Relaxed surfaces of W2B3 (Imm2)

Miller indices refer to the conventional cell with roughly a = 3.0 Å, b = 3.1 Å, c = 10.4 Å. A slab's termination, or an adsorbate's site, needn't be the most stable one. Unless it was free, the lattice is the bulk crystal's, which may come from another functional.

A (010) slab with B10 beyond the crystal's formula (46 B and 24 W atoms), relaxed in r2SCAN:
70
Lattice="6.0671 0 0 0 10.3759 0 0 0 25.5157" pbc="T T F"
B 3.031 6.597 7.163
B 1.489 6.844 7.418
B 4.573 6.845 7.421
B 6.064 6.118 7.531
B 1.508 0.917 8.773
B 4.555 0.918 8.782
B 3.032 1.824 8.816
B 0 1.624 8.923
B 3.032 3.54 8.883
B 1.5 9.586 8.902
B 4.564 9.585 8.903
W 1.485 5.247 9
W 4.585 5.241 9.005
W 3.037 7.885 8.995
W 6.066 7.931 8.994
W 3.035 0.003 10.409
W 1.494 2.605 10.413
W 4.573 2.606 10.412
B 0.002 4.304 10.406
B 3.034 6.092 10.427
B 3.034 4.305 10.508
B 0.002 6.123 10.452
B 1.516 7.044 10.456
B 4.551 7.039 10.462
W 6.064 10.351 10.511
B 1.517 0.877 11.954
B 4.549 0.881 11.965
B 0.001 1.832 11.986
B 3.031 1.832 11.954
W 1.521 5.182 11.996
W 4.549 5.181 12.001
W 3.035 7.831 12.007
W 6.065 7.82 12.024
B 1.53 9.484 12
B 4.533 9.488 11.992
W 1.519 2.632 13.491
W 4.549 2.643 13.508
B 3.051 4.301 13.524
B 6.054 4.296 13.516
B 1.515 7.02 13.529
W 3.035 10.369 13.515
W 6.063 10.37 13.519
B 0 6.065 13.561
B 3.035 6.069 13.551
B 4.553 7.02 13.561
W 1.52 5.163 15.005
B 4.55 9.493 15.008
B 1.515 0.935 15.063
B 4.55 0.904 15.089
B 0.001 1.856 15.059
B 3.033 1.851 15.053
W 4.549 5.191 15.107
W 0.023 7.793 15.103
W 3.011 7.794 15.104
B 1.515 9.492 15.11
W 0.032 0.059 16.516
W 2.998 0.053 16.511
W 1.518 2.743 16.522
W 4.547 2.697 16.521
B 0.017 4.398 16.614
B 3.02 4.397 16.613
B 1.517 6.812 16.593
B 4.552 8.728 16.633
B 0.009 6.105 16.743
B 3.029 6.106 16.734
B 4.552 7.012 16.699
B 1.52 0.93 17.984
B 0.028 1.656 18.098
B 3.011 1.657 18.095
B 4.553 1.409 18.353

A (010) slab with B9 beyond the crystal's formula (48 B and 26 W atoms), relaxed in r2SCAN:
74
Lattice="6.0671 0 0 0 10.3759 0 0 0 25.5157" pbc="T T F"
B 3.037 6.324 7.439
B 6.065 6.336 7.436
B 1.518 6.91 7.456
B 4.55 6.946 7.472
W 4.549 2.751 7.612
B 4.549 0.89 8.736
B 1.517 0.888 8.824
B 0.037 1.77 8.789
B 2.989 1.768 8.778
B 0.036 3.525 8.844
B 2.995 3.523 8.845
W 1.521 5.224 8.943
W 4.55 5.246 8.907
B 1.518 9.584 8.918
B 4.548 9.613 8.934
W 3.044 7.959 8.977
W 6.054 7.959 8.979
W 0.003 0.066 10.432
W 3.028 0.063 10.442
W 1.519 2.649 10.437
B 6.062 6.148 10.403
B 3.038 6.152 10.397
B 1.517 7.081 10.439
W 4.551 2.633 10.468
B 0.005 4.336 10.484
B 3.032 4.336 10.48
B 4.55 7.106 10.459
B 1.515 0.927 11.996
B 4.553 0.925 11.983
B 3.039 1.864 12.012
B 6.062 1.861 12.012
W 1.524 5.215 11.957
W 4.545 5.221 11.976
W 3.036 7.882 11.978
W 6.063 7.873 11.991
B 1.515 9.539 11.987
B 4.548 9.542 11.987
W 3.039 0.033 13.54
W 1.521 2.685 13.525
W 4.548 2.694 13.538
B 0.002 4.351 13.528
B 3.036 4.354 13.529
B 0.002 6.115 13.52
B 3.031 6.113 13.532
B 1.522 7.049 13.504
B 4.545 7.052 13.504
W 6.06 0.027 13.559
W 3.033 7.821 15.047
B 1.512 9.524 15.032
B 4.552 9.524 15.036
B 1.522 0.96 15.113
B 4.546 0.964 15.119
B 0 1.893 15.077
B 3.034 1.918 15.057
W 1.513 5.254 15.084
W 4.556 5.251 15.073
W 6.065 7.837 15.079
W 1.53 2.771 16.536
W 4.539 2.771 16.539
W 6.063 0.036 16.573
W 3.034 0.058 16.609
B 3.036 4.425 16.582
B 6.066 4.396 16.597
B 0 6.076 16.692
B 1.48 6.957 16.727
B 4.595 6.956 16.737
B 1.481 8.713 16.672
B 4.589 8.711 16.671
B 3.035 6.078 16.78
W 3.035 7.939 17.903
B 3.034 1.758 18.044
B 1.519 1.148 18.08
B 4.547 1.137 18.077
B 6.065 1.722 18.059

A (010) slab with B3 beyond the crystal's formula (21 B and 12 W atoms), relaxed in r2SCAN:
33
Lattice="3.0336 0 0 0 10.3759 0 0 0 23.9763" pbc="T T F"
B 0 6.135 7.324
B 0 4.371 7.407
B 1.517 6.894 7.473
W 1.517 2.776 7.576
B 1.517 0.845 8.796
B 0 1.716 8.825
W 1.517 5.173 8.938
W 0 7.833 8.942
B 1.517 9.523 8.984
W 0 0.041 10.444
W 1.517 2.678 10.431
B 0 6.116 10.432
B 0 4.327 10.499
B 1.517 7.055 10.462
B 1.517 0.92 11.988
B 0 1.874 11.988
W 1.517 5.217 11.988
W 0 7.854 11.988
B 1.517 9.516 11.988
W 0 0.041 13.532
W 1.517 2.678 13.545
B 0 4.327 13.477
B 0 6.116 13.544
B 1.517 7.055 13.515
W 1.517 5.173 15.038
W 0 7.833 15.035
B 1.517 9.523 14.993
B 1.517 0.845 15.18
B 0 1.716 15.151
W 1.517 2.776 16.401
B 1.517 6.894 16.504
B 0 4.371 16.569
B 0 6.135 16.652

A (010) slab with B4 beyond the crystal's formula (22 B and 12 W atoms), relaxed in r2SCAN:
34
Lattice="3.0336 0 0 0 10.3759 0 0 0 25.5157" pbc="T T F"
B 0 6.208 7.515
B 1.517 6.876 7.497
B 1.517 0.948 8.789
B 1.517 9.606 8.895
B 0 1.689 8.965
W 1.517 5.273 9.003
W 0 7.93 8.993
W 1.517 2.64 10.397
B 0 4.305 10.445
B 0 6.106 10.444
B 1.517 7.05 10.461
W 0 10.337 10.477
B 1.517 0.898 11.947
B 0 1.842 11.961
W 1.517 5.183 11.999
W 0 7.833 12.021
B 1.517 9.492 12.013
W 1.517 2.645 13.495
B 0 4.304 13.503
W 0 10.371 13.517
B 0 6.086 13.569
B 1.517 7.03 13.555
W 1.517 5.149 15.038
B 1.517 0.918 15.072
B 0 1.862 15.055
W 0 7.828 15.119
B 1.517 9.493 15.071
W 0 0.086 16.513
W 1.517 2.742 16.523
B 0 4.418 16.621
B 1.517 6.877 16.551
B 0 6.136 16.726
B 1.517 1.02 18.001
B 0 1.688 18.019

A (010) slab with B8 beyond the crystal's formula (44 B and 24 W atoms), relaxed in r2SCAN:
68
Lattice="6.0671 0 0 0 10.3759 0 0 0 25.5157" pbc="T T F"
B 0.006 6.292 7.426
B 1.515 6.944 7.555
B 4.563 6.944 7.556
B 1.531 0.931 8.786
B 4.535 0.932 8.784
B 6.066 1.821 8.816
B 3.033 1.658 8.928
B 0 3.524 8.897
W 3.036 7.85 8.867
B 1.528 9.605 8.937
B 4.541 9.608 8.94
W 1.435 5.309 9.012
W 4.634 5.31 9.008
W 6.066 7.939 8.996
B 3.034 4.348 10.341
W 0.001 0.043 10.439
W 1.552 2.63 10.409
W 4.519 2.633 10.407
B 3.035 6.139 10.396
W 3.036 0 10.504
B 0.001 4.329 10.52
B 6.066 6.131 10.461
B 1.517 7.07 10.462
B 4.549 7.077 10.457
B 1.519 0.901 11.965
B 4.549 0.906 11.955
B 3.035 1.863 11.987
B 6.066 1.87 11.961
W 1.533 5.214 12.01
W 4.535 5.21 12
W 3.033 7.85 12.017
W 0 7.852 12.012
B 1.51 9.511 12.006
B 4.557 9.511 12.011
W 3.049 0.022 13.516
W 6.051 0.026 13.506
W 1.517 2.664 13.503
W 4.551 2.662 13.499
B 0.007 4.323 13.51
B 3.027 4.323 13.505
B 4.549 7.051 13.528
B 3.035 6.094 13.561
B 6.065 6.089 13.551
B 1.518 7.058 13.555
W 4.548 5.188 15.012
B 1.516 9.517 14.996
B 1.518 0.943 15.055
B 4.549 0.951 15.119
B 0 1.882 15.053
B 3.035 1.889 15.059
W 1.516 5.231 15.077
W 3.065 7.821 15.109
W 6.032 7.818 15.107
B 4.55 9.536 15.175
W 0.082 0.121 16.503
W 2.95 0.122 16.508
W 1.518 2.751 16.52
W 4.548 2.662 16.649
B 3.043 4.42 16.576
B 6.056 4.417 16.578
B 4.551 6.846 16.588
B 1.517 8.712 16.619
B 3.049 6.12 16.732
B 6.053 6.119 16.729
B 1.518 7.009 16.7
B 0.002 1.756 17.96
B 3.021 1.756 17.959
B 1.511 1.104 18.09

A (010) slab with W4 beyond the crystal's formula (42 B and 32 W atoms), relaxed in r2SCAN:
74
Lattice="6.0671 0 0 0 10.3759 0 0 0 28.5945" pbc="T T F"
B 0 3.572 8.939
W 0 7.859 9.007
W 3.034 7.864 9.006
W 1.466 5.281 9.057
W 4.601 5.282 9.058
B 1.519 9.401 9.152
B 4.549 9.401 9.154
B 3.033 4.319 10.319
W 3.034 -0.001 10.436
W 1.503 2.722 10.435
W 4.565 2.723 10.437
B 0 6.145 10.447
B 3.034 6.112 10.423
W 0.001 10.348 10.432
B 0 4.379 10.531
B 1.526 7.102 10.471
B 4.541 7.103 10.47
B 1.515 0.953 11.909
B 4.552 0.952 11.91
B 0.001 1.904 11.92
B 3.033 1.884 11.934
W 1.53 5.219 11.992
W 4.537 5.217 11.994
W 0 7.873 11.992
W 3.033 7.869 12
B 1.516 9.547 11.961
B 4.552 9.546 11.962
W 0 0.042 13.486
W 3.034 0.032 13.488
W 1.519 2.689 13.5
W 4.549 2.684 13.503
B 3.034 4.36 13.537
B 6.066 4.355 13.545
B 0 6.119 13.537
B 3.034 6.132 13.552
B 1.516 7.07 13.553
B 4.551 7.071 13.557
B 1.517 0.944 15.043
B 0 1.883 15.038
B 3.034 1.882 15.042
B 4.552 9.542 15.049
B 4.55 0.931 15.057
W 1.516 5.22 15.106
W 4.551 5.23 15.109
W 0.002 7.872 15.092
W 3.032 7.876 15.094
B 1.516 9.548 15.057
W 0.014 0.029 16.601
W 3.02 0.031 16.603
W 1.517 2.681 16.594
W 4.55 2.685 16.602
B 3.035 4.359 16.633
B 6.066 4.358 16.632
B 3.035 6.141 16.685
B 6.065 6.14 16.684
B 1.517 7.072 16.66
B 4.55 7.092 16.675
B 4.55 0.957 18.148
B 0.009 1.915 18.125
B 3.024 1.914 18.123
B 4.55 9.567 18.064
B 1.516 0.924 18.171
W 1.517 5.187 18.158
W 4.55 5.16 18.163
W 3.048 7.909 18.16
W 6.052 7.911 18.158
B 1.517 9.507 18.276
B 0.002 4.213 19.441
B 3.031 4.214 19.442
W 3.084 0.094 19.537
W 6.016 0.094 19.537
W 1.516 2.676 19.589
W 4.551 2.671 19.587
B 4.551 8.76 19.656

A (010) slab with B2W2 beyond the crystal's formula (20 B and 14 W atoms), relaxed in r2SCAN:
34
Lattice="3.0336 0 0 0 10.3759 0 0 0 25.5157" pbc="T T F"
W 1.517 2.783 7.54
B 0 4.271 7.69
B 1.517 0.845 8.763
B 0 1.703 8.793
B 1.517 9.485 8.895
W 1.517 5.207 8.954
W 0 7.871 9.059
W 0 0.03 10.374
W 1.517 2.655 10.416
B 0 6.116 10.449
B 0 4.328 10.473
B 1.517 7.058 10.485
B 1.517 0.924 11.942
B 0 1.86 11.954
W 1.517 5.203 12.01
W 0 7.858 12.017
B 1.517 9.525 11.971
W 0 0.015 13.506
W 1.517 2.67 13.499
B 0 4.337 13.545
B 0 6.112 13.573
B 1.517 7.048 13.562
B 0 1.87 15.031
B 1.517 9.516 15.042
B 1.517 0.928 15.067
W 1.517 5.218 15.142
W 0 7.843 15.1
W 1.517 2.683 16.457
W 0 0.019 16.561
B 0 4.297 16.621
B 1.517 6.891 16.723
B 0 6.033 16.753
B 1.517 9.459 17.826
W 0 7.971 17.975
